Relaxed point defects in GaSiSe3 (R-3)

Each is one defect in a periodic cell, named by the atoms that it adds and removes. Nearby atoms may have rearranged, and its site needn't be the most stable one. Unless it was free, the lattice is the bulk crystal's, which may come from another functional.

One interstitial Ga atom (Ga11Se30Si10, charge -2, atomic moments summing to 0.7 μB), loosely relaxed in r2SCAN+rVV10:
51
Lattice="0 -7.2926 -6.6361 9.4734 -5.4695 0 -3.1578 -9.1158 6.6361" pbc="T T T"
Ga 6.388 -10.951 -6.611
Ga 3.109 -8.972 -5.461
Si 0.042 -7.324 -5.388
Se 5.381 -12.722 -4.905
Se 8.383 -10.85 -4.94
Se 8.333 -14.643 -4.821
Se 5.426 -9.233 -4.738
Se 1.968 -10.961 -4.627
Se 2.013 -7.206 -4.283
Se 7.284 -16.387 -1.659
Se 1.152 -12.819 -1.689
Se 4.246 -14.501 -1.64
Se 7.418 -12.83 -1.629
Se 4.092 -10.957 -1.618
Se 7.368 -9.025 -1.643
Se 4.277 -7.366 -1.581
Se 0.933 -5.427 -1.619
Se 1.084 -9.012 -1.546
Si 3.102 -16.441 -1.205
Si 0.016 -10.973 -1.075
Si 6.296 -10.923 -1.066
Si 3.138 -5.435 -1.101
Ga 6.428 -18.267 0.006
Ga 6.3 -14.583 0.007
Ga 3.159 -9.14 0.032
Ga 0.054 -14.749 0.054
Ga 3.06 -12.823 0.052
Ga -0.012 -7.256 0.062
Ga 6.357 -7.305 0.094
Ga -0.045 -3.631 0.093
Si 3.117 -16.372 1.086
Si -0.015 -10.97 1.174
Si 6.308 -10.959 1.193
Si 3.191 -5.395 1.161
Se 5.366 -16.429 1.556
Se 5.205 -12.887 1.681
Se 2.22 -10.986 1.667
Se -1.106 -9.019 1.678
Se 2.107 -7.332 1.652
Se -1.117 -12.828 1.771
Se 5.161 -9.06 1.751
Se -0.979 -5.507 1.783
Se 2.227 -14.496 1.898
Se 1.152 -9.072 4.283
Se -2.26 -10.971 4.622
Se 1.242 -12.804 4.778
Se -2.163 -7.173 4.878
Se 4.3 -11.048 5.003
Se 4.141 -14.611 5.088
Ga -0.01 -10.796 5.461
Si 6.38 -14.551 5.586

One interstitial Si atom (Ga10Se30Si11, charge +2), loosely relaxed in r2SCAN+rVV10:
51
Lattice="0 -7.2926 -6.6361 9.4734 -5.4695 0 -3.1578 -9.1158 6.6361" pbc="T T T"
Si 0.048 -7.319 -5.47
Se 5.329 -12.729 -4.958
Se 5.218 -9.226 -4.978
Se 2.265 -7.351 -4.971
Se 8.357 -10.9 -4.927
Se 8.284 -14.586 -4.66
Se 2.17 -10.832 -4.637
Se 7.181 -8.951 -1.864
Se 0.991 -5.687 -1.92
Se 7.246 -16.402 -1.597
Se 4.298 -14.459 -1.6
Se 1.135 -12.868 -1.62
Se 7.459 -12.831 -1.594
Se 4.115 -10.956 -1.577
Se 1.127 -9.079 -1.639
Se 4.211 -7.37 -1.641
Ga -0.001 -3.638 -1.16
Si 3.196 -16.393 -1.088
Si -0.007 -10.975 -1.07
Si 6.338 -10.934 -1.064
Si 3.126 -5.427 -1.121
Ga 0.094 -18.125 -0.052
Ga 3.179 -20.023 0.015
Ga 0.039 -14.566 0.027
Ga 3.135 -9.166 0.049
Ga 0.029 -7.425 -0.013
Ga 6.178 -7.253 -0.004
Ga 6.312 -18.22 0.054
Ga 6.307 -14.596 0.069
Ga 3.165 -12.774 0.078
Si 3.167 -16.395 1.172
Si 0.013 -10.951 1.186
Si 6.3 -10.879 1.208
Si 3.1 -5.49 1.151
Si 0.003 -3.646 1.168
Se 5.38 -16.415 1.73
Se 2.044 -14.494 1.737
Se -1.1 -12.883 1.695
Se 5.241 -12.834 1.731
Se 2.233 -10.945 1.73
Se -1.114 -9.017 1.695
Se 5.181 -8.964 1.715
Se 2.005 -7.4 1.686
Se -0.984 -5.567 1.999
Se -1.893 -10.855 4.72
Se 4.067 -14.594 5.012
Se 1.077 -12.629 4.992
Se 4.295 -11.029 5.002
Se 0.987 -9.061 4.963
Se -2.076 -7.195 5.063
Si 6.286 -14.6 5.532

One interstitial Si atom (Ga10Se30Si11, charge +4), loosely relaxed in r2SCAN+rVV10:
51
Lattice="0 -7.2926 -6.6361 9.4734 -5.4695 0 -3.1578 -9.1158 6.6361" pbc="T T T"
Si -0.031 -7.336 -5.624
Se 5.224 -9.203 -5.221
Se 8.266 -10.91 -5.094
Se 2.192 -7.398 -5.068
Se 5.236 -12.742 -4.602
Se 2.069 -10.95 -4.543
Si 4.245 -10.816 -3.887
Se 7.418 -9.088 -1.943
Se 7.511 -12.931 -1.761
Se 7.294 -16.399 -1.662
Se 4.22 -10.861 -1.65
Se 1.179 -12.849 -1.566
Se 1.168 -9.022 -1.595
Se 4.206 -7.355 -1.565
Se 0.991 -5.48 -1.645
Se 4.238 -14.431 -1.492
Si 6.465 -11.021 -1.201
Si 0.028 -10.939 -1.068
Si 3.162 -16.391 -1.022
Si 3.153 -5.432 -0.953
Ga 6.421 -7.492 -0.292
Ga -0.184 -3.65 -0.291
Ga 6.368 -18.189 -0.016
Ga 6.364 -14.603 0.005
Ga -0.066 -14.543 -0.033
Ga -0.049 -7.314 -0.011
Ga 3.011 -8.986 0.209
Ga 3.013 -12.955 0.297
Si 6.331 -10.907 1.061
Si 0.002 -10.949 1.195
Si 3.248 -16.294 1.267
Si 3.045 -5.597 1.306
Se 8.336 -7.444 1.499
Se 5.229 -8.955 1.551
Se -0.893 -5.4 1.55
Se 5.443 -16.422 1.74
Se -1.108 -12.907 1.69
Se 5.267 -12.833 1.661
Se 2.252 -10.961 1.724
Se -1.135 -9.023 1.701
Se 1.903 -7.451 1.822
Se 1.936 -14.56 1.877
Se 4.089 -14.64 4.833
Se -2.066 -11.058 4.838
Se 4.361 -10.911 4.891
Se 0.983 -8.997 4.919
Se -2.057 -7.155 4.908
Se 1.101 -12.644 5.079
Si 6.326 -14.568 5.382
Ga 3.375 -12.723 6.297
Ga -0.085 -10.717 6.325

One interstitial Si atom (Ga10Se30Si11, charge -2), loosely relaxed in r2SCAN+rVV10:
51
Lattice="0 -7.2926 -6.6361 9.4734 -5.4695 0 -3.1578 -9.1158 6.6361" pbc="T T T"
Si 4.649 -10.161 -5.964
Si 0.008 -7.3 -5.622
Se 8.333 -10.848 -5.16
Se 2.239 -7.341 -5.165
Se 8.387 -14.637 -4.928
Se 5.402 -13.082 -4.627
Se 1.731 -10.982 -4.61
Se 5.417 -8.989 -4.154
Se 7.287 -16.412 -1.716
Se 1.08 -12.874 -1.676
Se 4.22 -14.557 -1.609
Se 7.47 -12.858 -1.573
Se 4.09 -10.938 -1.599
Se 1.104 -8.999 -1.639
Se 4.218 -7.341 -1.473
Se 0.917 -5.478 -1.495
Se 7.445 -9.037 -1.413
Si 3.109 -16.517 -1.139
Si 0.019 -10.922 -1.147
Si 6.298 -10.982 -1.022
Si 3.174 -5.336 -1.048
Ga 6.37 -18.271 -0.081
Ga -0.042 -14.599 -0.053
Ga 6.305 -14.618 -0.03
Ga 3.125 -12.812 -0.015
Ga 3.067 -9.031 0.156
Ga 0.097 -7.311 0.183
Ga 6.174 -7.319 0.2
Ga -0.001 -3.784 0.238
Si -0.024 -10.983 1.107
Si 3.132 -16.504 1.163
Si 6.244 -11.043 1.226
Si 3.513 -4.82 1.172
Se 5.389 -16.44 1.558
Se 2.022 -14.552 1.563
Se -1.158 -12.904 1.588
Se 2.189 -11.005 1.646
Se 2.073 -7.335 1.617
Se 5.145 -12.981 1.663
Se -1.157 -9.102 1.687
Se 5.153 -9.137 1.788
Se -1.048 -5.565 1.837
Se 0.925 -12.858 4.316
Se 4.401 -10.938 4.707
Se 1 -8.967 4.656
Se -2.122 -11.104 4.846
Se -2.089 -7.25 4.842
Se 4.054 -14.693 4.862
Si 6.279 -14.64 5.401
Ga 0 -10.75 6.004
Ga 3.377 -12.702 6.115

One interstitial Si atom (Ga10Se30Si11, charge -4), loosely relaxed in r2SCAN+rVV10:
51
Lattice="0 -7.2926 -6.6361 9.4734 -5.4695 0 -3.1578 -9.1158 6.6361" pbc="T T T"
Si 4.588 -10.2 -6.155
Si -0.005 -7.304 -5.576
Se 8.3 -10.889 -5.052
Se 2.172 -7.384 -5.008
Se 8.345 -14.64 -4.948
Se 1.7 -11.037 -4.654
Se 5.334 -13.064 -4.627
Se 5.36 -9.042 -4.25
Se 1.276 -12.738 -1.788
Se 7.352 -16.409 -1.746
Se 4.225 -14.584 -1.593
Se 7.443 -12.878 -1.587
Se 4.114 -10.969 -1.597
Se 1.108 -8.995 -1.615
Se 0.908 -5.53 -1.558
Se 7.455 -9.057 -1.482
Se 4.235 -7.4 -1.487
Si 3.088 -16.537 -1.143
Si 0.064 -10.946 -1.143
Si 3.162 -5.394 -1.116
Si 6.313 -10.975 -1.04
Ga -0.032 -14.503 -0.079
Ga 6.42 -18.273 -0.042
Ga 6.305 -14.664 -0.034
Ga 3.089 -12.85 0.034
Ga 3.076 -9.054 0.141
Ga 0.02 -3.736 0.143
Ga 0.097 -7.312 0.161
Ga 6.189 -7.273 0.194
Si -0.02 -11.002 1.121
Si 3.471 -4.851 1.091
Si 3.112 -16.506 1.159
Si 6.266 -11.044 1.206
Se 5.366 -16.44 1.583
Se 5.164 -12.979 1.65
Se 2.079 -7.336 1.594
Se 2.073 -14.568 1.668
Se -1.201 -12.812 1.731
Se 2.201 -11 1.664
Se -1.133 -9.084 1.651
Se 5.155 -9.147 1.773
Se -1.031 -5.549 1.8
Se 0.919 -12.887 4.339
Se 1.019 -9.031 4.582
Se 4.413 -10.944 4.724
Se -2.178 -7.269 4.758
Se 4.03 -14.688 4.932
Se -2.091 -11.064 4.921
Si 6.267 -14.604 5.44
Ga 3.494 -12.675 6.232
Ga -0.087 -10.493 6.211

One interstitial Si atom (Ga10Se30Si11, charge -1, atomic moments summing to 0.6 μB), loosely relaxed in r2SCAN+rVV10:
51
Lattice="0 -7.2926 -6.6361 9.4734 -5.4695 0 -3.1578 -9.1158 6.6361" pbc="T T T"
Si 4.642 -10.328 -5.893
Si 0.036 -7.269 -5.576
Se 8.339 -10.831 -5.115
Se 2.25 -7.336 -5.089
Se 8.375 -14.606 -4.911
Se 5.282 -12.886 -4.689
Se 1.822 -10.964 -4.685
Se 5.381 -9.001 -4.173
Se 7.292 -16.393 -1.715
Se 4.228 -14.553 -1.608
Se 1.114 -12.872 -1.65
Se 7.425 -12.841 -1.619
Se 4.089 -10.94 -1.589
Se 1.11 -8.997 -1.646
Se 7.45 -9.011 -1.472
Se 4.249 -7.352 -1.474
Se 0.88 -5.48 -1.533
Si 3.128 -16.51 -1.123
Si 0.023 -10.929 -1.145
Si 3.142 -5.371 -1.115
Si 6.306 -10.941 -1.037
Ga 6.399 -18.251 -0.063
Ga -0.025 -14.629 -0.017
Ga 6.296 -14.604 -0.022
Ga 3.147 -12.813 0.021
Ga 3.119 -9.086 0.081
Ga 0.001 -7.292 0.084
Ga 6.254 -7.256 0.173
Ga -0.015 -3.705 0.189
Si -0.022 -10.963 1.108
Si 3.141 -16.509 1.172
Si 6.266 -10.982 1.214
Si 3.155 -5.329 1.189
Se 5.398 -16.427 1.574
Se 2.043 -14.549 1.583
Se -1.148 -12.889 1.605
Se 2.033 -7.364 1.634
Se 5.17 -12.923 1.687
Se 2.191 -10.974 1.66
Se -1.148 -9.068 1.677
Se 5.157 -9.063 1.763
Se -1.014 -5.536 1.799
Se 0.92 -12.874 4.318
Se 4.416 -10.93 4.727
Se 1.005 -8.997 4.709
Se 4.086 -14.671 4.885
Se -2.122 -11.095 4.862
Se -2.054 -7.232 4.868
Si 6.316 -14.614 5.444
Ga 0.054 -10.888 5.979
Ga 3.412 -12.682 6.138

One interstitial Si atom (Ga10Se30Si11, charge -3, atomic moments summing to 0.7 μB), loosely relaxed in r2SCAN+rVV10:
51
Lattice="0 -7.2926 -6.6361 9.4734 -5.4695 0 -3.1578 -9.1158 6.6361" pbc="T T T"
Si 4.614 -10.213 -6.076
Si -0.004 -7.301 -5.601
Se 8.318 -10.874 -5.091
Se 2.205 -7.344 -5.078
Se 8.37 -14.641 -4.941
Se 5.368 -13.08 -4.627
Se 1.724 -11.002 -4.645
Se 5.384 -9.034 -4.216
Se 7.318 -16.388 -1.751
Se 1.149 -12.819 -1.714
Se 4.216 -14.567 -1.597
Se 7.453 -12.866 -1.584
Se 4.097 -10.964 -1.6
Se 1.112 -8.995 -1.628
Se 7.446 -9.049 -1.452
Se 4.231 -7.378 -1.484
Se 0.908 -5.511 -1.535
Si 3.102 -16.532 -1.135
Si 0.032 -10.922 -1.148
Si 3.169 -5.369 -1.098
Si 6.302 -10.981 -1.032
Ga 6.395 -18.258 -0.073
Ga -0.042 -14.542 -0.056
Ga 6.304 -14.639 -0.034
Ga 3.111 -12.82 0.008
Ga 3.081 -9.039 0.146
Ga 0.092 -7.309 0.17
Ga 6.192 -7.291 0.191
Ga 0.01 -3.762 0.181
Si -0.023 -10.984 1.11
Si 3.479 -4.871 1.123
Si 3.125 -16.515 1.165
Si 6.251 -11.044 1.216
Se 5.378 -16.428 1.585
Se 2.032 -14.565 1.594
Se -1.16 -12.863 1.65
Se 2.075 -7.33 1.607
Se 5.151 -12.979 1.662
Se 2.193 -10.991 1.656
Se -1.144 -9.087 1.675
Se 5.161 -9.135 1.778
Se -1.041 -5.549 1.814
Se 0.929 -12.884 4.324
Se 4.4 -10.943 4.705
Se 0.999 -8.985 4.654
Se -2.102 -7.275 4.797
Se 4.052 -14.684 4.893
Se -2.098 -11.097 4.894
Si 6.284 -14.626 5.418
Ga 3.467 -12.689 6.194
Ga -0.07 -10.597 6.169

One interstitial Se atom (Ga10Se31Si10, charge +2), loosely relaxed in r2SCAN+rVV10:
51
Lattice="0 -7.2926 -6.6361 9.4734 -5.4695 0 -3.1578 -9.1158 6.6361" pbc="T T T"
Si -0.014 -7.311 -5.439
Se 8.373 -10.843 -4.951
Se 8.404 -14.719 -4.899
Se 5.395 -12.746 -4.922
Se 3.175 -9.111 -4.92
Se 1.715 -11.257 -4.693
Se 5.674 -9.247 -4.707
Se 2.126 -6.797 -4.711
Se 7.25 -16.394 -1.698
Se 4.248 -14.484 -1.676
Se 1.12 -12.83 -1.657
Se 7.443 -12.844 -1.69
Se 4.092 -10.929 -1.692
Se 1.108 -8.99 -1.669
Se 7.408 -9.012 -1.606
Se 4.284 -7.368 -1.646
Se 0.926 -5.442 -1.633
Si 3.183 -16.424 -1.128
Si 6.301 -10.955 -1.123
Si -0.011 -10.905 -1.137
Si 3.133 -5.483 -1.083
Ga 6.335 -18.172 -0.029
Ga 6.332 -14.56 -0.039
Ga 0.004 -14.442 -0.028
Ga 3.165 -12.743 -0.009
Ga 3.161 -9.143 -0.008
Ga -0.019 -7.302 0.009
Ga -0.099 -3.735 0.038
Ga 6.419 -3.726 -0.015
Ga 6.302 -7.327 0.065
Si 3.207 -16.322 1.135
Si 6.261 -10.964 1.137
Si 0.016 -10.878 1.122
Si 3.18 -5.552 1.179
Se 5.42 -16.363 1.644
Se 5.167 -12.889 1.649
Se 2.069 -7.475 1.643
Se 2.019 -14.479 1.687
Se -1.119 -12.781 1.669
Se 2.231 -10.95 1.662
Se -1.13 -8.993 1.675
Se 5.183 -9.032 1.692
Se -1.001 -5.537 1.699
Se 1.23 -12.766 4.903
Se -2.164 -11.091 4.899
Se 0.965 -8.979 4.863
Se 4.141 -14.639 5.01
Se 4.285 -11.052 4.965
Se -2.049 -7.191 4.981
Si 6.356 -14.575 5.568
Ga 0.019 -10.936 5.857

One interstitial Se atom (Ga10Se31Si10, charge +4), relaxed in r2SCAN+rVV10:
51
Lattice="0 -7.2926 -6.6361 9.4734 -5.4695 0 -3.1578 -9.1158 6.6361" pbc="T T T"
Si -0.068 -7.289 -5.448
Se 5.448 -12.759 -4.996
Se 2.096 -10.877 -5.014
Se 8.283 -10.828 -4.985
Se 5.198 -9.196 -5.02
Se 2.185 -7.287 -4.975
Se 8.456 -14.743 -4.905
Se 3.172 -9.115 -3.324
Se 7.234 -16.411 -1.706
Se 7.512 -12.873 -1.662
Se 1.219 -12.829 -1.74
Se 4.137 -10.941 -1.68
Se 7.342 -8.959 -1.746
Se 0.872 -5.472 -1.66
Se 4.25 -14.459 -1.591
Se 1.129 -9.039 -1.629
Se 4.227 -7.352 -1.636
Si -0.016 -10.998 -1.197
Si 6.389 -10.941 -1.206
Si 3.078 -5.409 -1.15
Si 3.154 -16.418 -1.086
Ga 0.062 -14.442 -0.187
Ga -0.152 -3.596 -0.178
Ga 6.299 -18.213 -0.016
Ga 6.341 -14.61 0.002
Ga 3.088 -12.907 0.187
Ga 3.127 -9.134 0.186
Ga 6.477 -7.345 0.164
Ga -0.075 -7.123 0.167
Si 0.014 -10.931 1.079
Si 6.278 -10.93 1.076
Si 3.241 -5.53 1.135
Si 3.183 -16.348 1.191
Se -1.089 -12.884 1.59
Se 5.406 -16.41 1.695
Se 1.945 -14.52 1.737
Se 5.239 -12.867 1.664
Se 2.225 -10.979 1.69
Se -1.106 -9.019 1.664
Se 5.202 -9.003 1.672
Se 2.019 -7.374 1.703
Se -0.97 -5.337 1.667
Se 4.135 -14.725 4.945
Se 1.146 -12.68 4.927
Se -2.04 -11.048 4.949
Se 0.943 -9.071 4.947
Se 4.272 -11.038 4.96
Se -2.074 -7.187 4.953
Si 6.357 -14.592 5.543
Ga 3.246 -12.943 6.448
Ga 0.03 -10.921 6.441

One interstitial Se atom (Ga10Se31Si10, charge -2), loosely relaxed in r2SCAN+rVV10:
51
Lattice="0 -7.2926 -6.6361 9.4734 -5.4695 0 -3.1578 -9.1158 6.6361" pbc="T T T"
Si -0.079 -7.346 -5.706
Se 2.07 -10.873 -5.168
Se 5.402 -12.771 -5.132
Se 8.313 -10.92 -5.064
Se 2.12 -7.356 -5.075
Se 5.143 -9.262 -5.03
Se 0.082 -9.547 -3.03
Se 4.419 -7.314 -1.996
Se 7.452 -9.203 -1.861
Se 0.955 -5.567 -1.767
Se 4.129 -11.066 -1.729
Se 4.266 -14.524 -1.621
Se 7.463 -12.951 -1.603
Se 1.116 -12.853 -1.566
Se 7.15 -16.572 -1.469
Si 0.052 -10.837 -1.22
Si 3.177 -5.596 -1.245
Si 3.146 -16.433 -1.111
Si 6.288 -11.02 -1.126
Se 1.799 -8.967 -0.947
Ga 6.373 -7.149 -0.553
Ga -0.017 -3.752 -0.149
Ga 6.324 -14.654 0.02
Ga -0.036 -14.567 -0.014
Ga 3.188 -12.712 -0.023
Ga 0.063 -7.375 0.039
Ga 6.277 -18.262 0.078
Ga 3.112 -9.101 1.026
Si 3.193 -5.519 1.025
Si 3.105 -16.453 1.14
Si 6.318 -10.951 1.131
Si -0.025 -10.949 1.079
Se 8.084 -7.412 1.269
Se 2.002 -14.529 1.634
Se -0.923 -5.488 1.645
Se 5.292 -16.453 1.747
Se -1.121 -12.892 1.664
Se 5.222 -12.887 1.66
Se -1.142 -9.078 1.742
Se 5.343 -9.052 1.911
Se 2.101 -11.152 1.954
Se 2.03 -7.137 2.094
Se 4.173 -14.431 4.636
Se -2.068 -11.065 4.825
Se 1.041 -12.709 4.9
Se 4.209 -11.061 4.948
Se -2.024 -7.176 4.923
Se 0.928 -9.117 4.955
Si 6.333 -14.577 5.314
Ga 3.069 -12.768 6.52
Ga -0.04 -10.979 6.51

One interstitial Se atom (Ga10Se31Si10, charge -4), loosely relaxed in r2SCAN+rVV10:
51
Lattice="0 -7.2926 -6.6361 9.4734 -5.4695 0 -3.1578 -9.1158 6.6361" pbc="T T T"
Se 4.426 -9.529 -5.933
Si 0.015 -7.266 -5.517
Se 8.271 -10.823 -5.069
Se 2.136 -7.278 -4.879
Se 8.294 -14.525 -4.794
Se 5.278 -12.774 -4.817
Se 1.781 -10.976 -4.627
Se 6.008 -8.709 -3.738
Se 7.338 -16.417 -1.826
Se 4.239 -14.594 -1.7
Se 1.185 -12.852 -1.718
Se 1.137 -9.034 -1.655
Se 7.432 -12.844 -1.621
Se 4.155 -10.976 -1.647
Se 0.878 -5.521 -1.577
Se 4.198 -7.404 -1.464
Se 7.612 -9.076 -1.395
Si 0.04 -10.967 -1.205
Si 3.144 -16.552 -1.097
Si 3.079 -5.446 -1.077
Si 6.336 -10.938 -1.01
Ga 6.366 -18.272 -0.115
Ga 6.306 -14.624 -0.129
Ga -0.076 -14.726 -0.014
Ga 3.134 -12.828 -0.047
Ga 3.122 -9.112 0.088
Ga 0.054 -7.301 0.066
Ga 6.266 -7.25 0.169
Ga -0.1 -3.743 0.424
Si -0.028 -10.988 1.046
Si 3.203 -16.481 1.201
Si 6.255 -11.003 1.24
Si 3.098 -5.323 1.204
Se 5.497 -16.308 1.475
Se 2.096 -14.523 1.541
Se 5.141 -12.925 1.647
Se -1.157 -12.839 1.617
Se 2.176 -10.988 1.63
Se -1.079 -9.049 1.605
Se 2.052 -7.339 1.677
Se 5.152 -9.082 1.774
Se -1.068 -5.631 1.911
Se 1.009 -13.062 4.277
Se 1.099 -9.056 4.521
Se -2.255 -11.095 4.74
Se 4.292 -11.09 4.84
Se -2.094 -7.325 4.816
Se 4.047 -14.664 4.968
Ga 0.066 -11.086 5.352
Si 6.277 -14.624 5.49
Ga 3.156 -12.772 6.534

One interstitial Se atom (Ga10Se31Si10, charge +1, atomic moments summing to 0.6 μB), relaxed in r2SCAN+rVV10:
51
Lattice="0 -7.2926 -6.6361 9.4734 -5.4695 0 -3.1578 -9.1158 6.6361" pbc="T T T"
Si 0.058 -7.298 -5.406
Se 8.38 -14.681 -4.899
Se 5.335 -12.681 -4.904
Se 8.407 -10.847 -4.932
Se 3.271 -9.537 -4.925
Se 1.552 -11.299 -4.701
Se 5.788 -9.143 -4.691
Se 2.172 -6.887 -4.692
Se 7.262 -16.411 -1.717
Se 4.243 -14.475 -1.716
Se 7.426 -12.821 -1.721
Se 4.062 -10.925 -1.715
Se 1.098 -9.005 -1.71
Se 1.096 -12.874 -1.632
Se 7.385 -8.985 -1.623
Se 4.281 -7.347 -1.621
Se 0.915 -5.449 -1.649
Si 6.271 -10.931 -1.159
Si 3.204 -16.416 -1.129
Si -0.005 -10.922 -1.15
Si 3.126 -5.453 -1.082
Ga 6.337 -14.55 -0.085
Ga 6.357 -18.187 0.009
Ga 3.137 -12.755 -0.014
Ga 3.142 -9.125 -0.029
Ga -0.018 -7.293 -0.024
Ga -0.148 -3.711 0.001
Ga 3.27 -20.045 0.062
Ga -0.017 -14.524 0.054
Ga 6.298 -7.263 0.089
Si 3.275 -16.282 1.127
Si 0.015 -10.865 1.106
Si 6.217 -10.943 1.098
Si 3.116 -5.525 1.189
Se 5.497 -16.291 1.608
Se 5.147 -12.866 1.617
Se 2.23 -10.927 1.645
Se -1.11 -8.958 1.635
Se 2.042 -7.473 1.623
Se 2.056 -14.462 1.686
Se -1.084 -12.769 1.692
Se 5.163 -9.005 1.678
Se -1.071 -5.536 1.67
Se 1.248 -12.783 4.864
Se -2.145 -11.092 4.92
Se 0.966 -9.033 4.916
Se 4.303 -11.045 4.971
Se -2.036 -7.205 5.004
Se 4.145 -14.607 5.056
Si 6.364 -14.583 5.604
Ga 0.041 -11.008 5.942

One interstitial Se atom (Ga10Se31Si10, charge +3, atomic moments summing to 0.7 μB), relaxed in r2SCAN+rVV10:
51
Lattice="0 -7.2926 -6.6361 9.4734 -5.4695 0 -3.1578 -9.1158 6.6361" pbc="T T T"
Si -0.068 -7.31 -5.465
Se 1.941 -10.906 -5.117
Se 8.297 -10.839 -4.989
Se 5.188 -9.201 -4.992
Se 2.184 -7.315 -4.979
Se 8.405 -14.733 -4.934
Se 5.381 -12.703 -4.932
Se 3.169 -9.118 -3.323
Se 1.226 -12.83 -1.75
Se 7.245 -16.404 -1.706
Se 7.5 -12.862 -1.659
Se 4.138 -10.913 -1.67
Se 1.135 -9.031 -1.656
Se 7.395 -8.971 -1.717
Se 0.942 -5.531 -1.722
Se 4.243 -14.458 -1.59
Se 4.383 -7.324 -1.528
Si 0 -10.991 -1.209
Si 6.392 -10.921 -1.187
Si 3.148 -16.413 -1.074
Si 3.141 -5.433 -1.14
Ga 0.067 -14.453 -0.198
Ga -0.066 -3.65 -0.182
Ga 6.298 -18.216 -0.013
Ga 6.34 -14.604 -0.002
Ga -0.056 -7.117 0.138
Ga 3.085 -12.899 0.189
Ga 3.176 -9.103 0.165
Ga 6.394 -7.295 0.169
Si 0.016 -10.934 1.065
Si 6.275 -10.934 1.093
Si 3.181 -5.506 1.128
Si 3.166 -16.355 1.201
Se -1.081 -12.888 1.582
Se -1.099 -9.02 1.646
Se 5.395 -16.414 1.695
Se 1.935 -14.52 1.742
Se 5.227 -12.878 1.659
Se 2.222 -10.971 1.677
Se 5.199 -9.025 1.726
Se 2.017 -7.387 1.699
Se -0.986 -5.384 1.684
Se 4.15 -14.674 4.936
Se 1.148 -12.666 4.932
Se -2.036 -11.03 4.894
Se 4.263 -11.033 4.977
Se 0.943 -9.083 4.95
Se -2.066 -7.177 4.958
Si 6.362 -14.59 5.528
Ga 3.227 -12.941 6.484
Ga -0.019 -10.948 6.46

Ga in place of one Si atom (Ga11Se30Si9, charge +1), loosely relaxed in r2SCAN+rVV10:
50
Lattice="0 -7.2926 -6.6361 9.4734 -5.4695 0 -3.1578 -9.1158 6.6361" pbc="T T T"
Ga 6.307 -10.88 -6.562
Ga 3.228 -9.103 -6.57
Ga 0.007 -7.286 -5.235
Se 8.329 -14.778 -5.008
Se 8.308 -10.764 -4.967
Se 2.325 -7.299 -4.999
Se 5.394 -12.747 -4.947
Se 2.034 -10.827 -4.949
Se 5.235 -9.192 -4.914
Se 7.251 -16.417 -1.665
Se 4.262 -14.478 -1.663
Se 1.121 -12.869 -1.671
Se 7.441 -12.846 -1.663
Se 4.092 -10.934 -1.654
Se 1.103 -9.014 -1.642
Se 7.431 -9.013 -1.611
Se 4.294 -7.374 -1.631
Se 0.936 -5.46 -1.634
Si 3.163 -16.401 -1.116
Si -0.001 -10.952 -1.128
Si 6.311 -10.943 -1.102
Si 3.16 -5.464 -1.1
Ga 6.318 -14.573 -0.012
Ga 3.16 -12.749 0
Ga 3.138 -9.137 0.026
Ga -0.009 -7.311 0.029
Ga 6.277 -18.161 0.077
Ga 0.095 -14.583 0.065
Ga 6.266 -7.377 0.099
Ga -0.038 -3.732 0.082
Si 3.169 -16.384 1.15
Si -0.005 -10.952 1.132
Si 6.304 -10.951 1.161
Si 3.16 -5.464 1.166
Se 5.384 -16.357 1.694
Se 2.083 -14.465 1.718
Se -1.127 -12.879 1.667
Se 5.201 -12.87 1.662
Se 2.208 -10.953 1.689
Se 5.143 -9.06 1.722
Se -1.124 -9.044 1.68
Se 2.056 -7.393 1.691
Se -0.956 -5.532 1.732
Se 4.117 -14.586 5.038
Se 1.105 -12.649 5.011
Se -2.046 -11.015 5.005
Se 4.286 -11.034 4.998
Se 0.941 -9.123 4.987
Se -2.049 -7.198 5.048
Si 6.324 -14.584 5.231

Ga in place of one Si atom (Ga11Se30Si9, charge -1), relaxed in r2SCAN+rVV10:
50
Lattice="0 -7.2926 -6.6361 9.4734 -5.4695 0 -3.1578 -9.1158 6.6361" pbc="T T T"
Ga 6.36 -10.943 -6.581
Ga 3.144 -9.08 -6.596
Ga 0.01 -7.279 -5.369
Se 5.22 -9.202 -4.976
Se 8.321 -14.783 -4.933
Se 5.37 -12.764 -4.902
Se 2.033 -10.855 -4.904
Se 8.295 -10.74 -4.921
Se 2.35 -7.297 -4.938
Se 4.265 -14.481 -1.667
Se 1.109 -12.859 -1.655
Se 7.438 -12.853 -1.667
Se 4.096 -10.943 -1.66
Se 7.252 -16.428 -1.646
Se 1.099 -9.014 -1.644
Se 7.411 -9.012 -1.639
Se 4.294 -7.374 -1.614
Se 0.944 -5.457 -1.631
Si 3.16 -16.41 -1.141
Si -0.005 -10.946 -1.114
Si 6.318 -10.937 -1.122
Si 3.162 -5.464 -1.077
Ga -0.024 -14.631 0.038
Ga 6.315 -14.597 -0.005
Ga 3.156 -12.766 0.002
Ga 3.161 -9.117 0.014
Ga -0.003 -7.286 0.015
Ga 6.295 -18.265 0.054
Ga 6.35 -7.283 0.082
Ga -0.007 -3.619 0.063
Si 3.165 -16.395 1.118
Si 6.314 -10.95 1.138
Si -0.005 -10.948 1.146
Si 3.158 -5.466 1.183
Se 5.383 -16.373 1.669
Se 2.068 -14.471 1.666
Se -1.097 -12.866 1.696
Se 5.213 -12.868 1.664
Se 2.214 -10.938 1.679
Se 5.167 -9.057 1.689
Se -1.121 -9.032 1.681
Se 2.052 -7.4 1.687
Se -0.944 -5.51 1.684
Se 0.95 -9.106 4.95
Se 4.095 -14.589 5.011
Se 1.113 -12.659 5.033
Se -2.037 -11.032 5.002
Se 4.288 -11.02 4.956
Se -2.062 -7.201 5.003
Si 6.312 -14.593 5.597
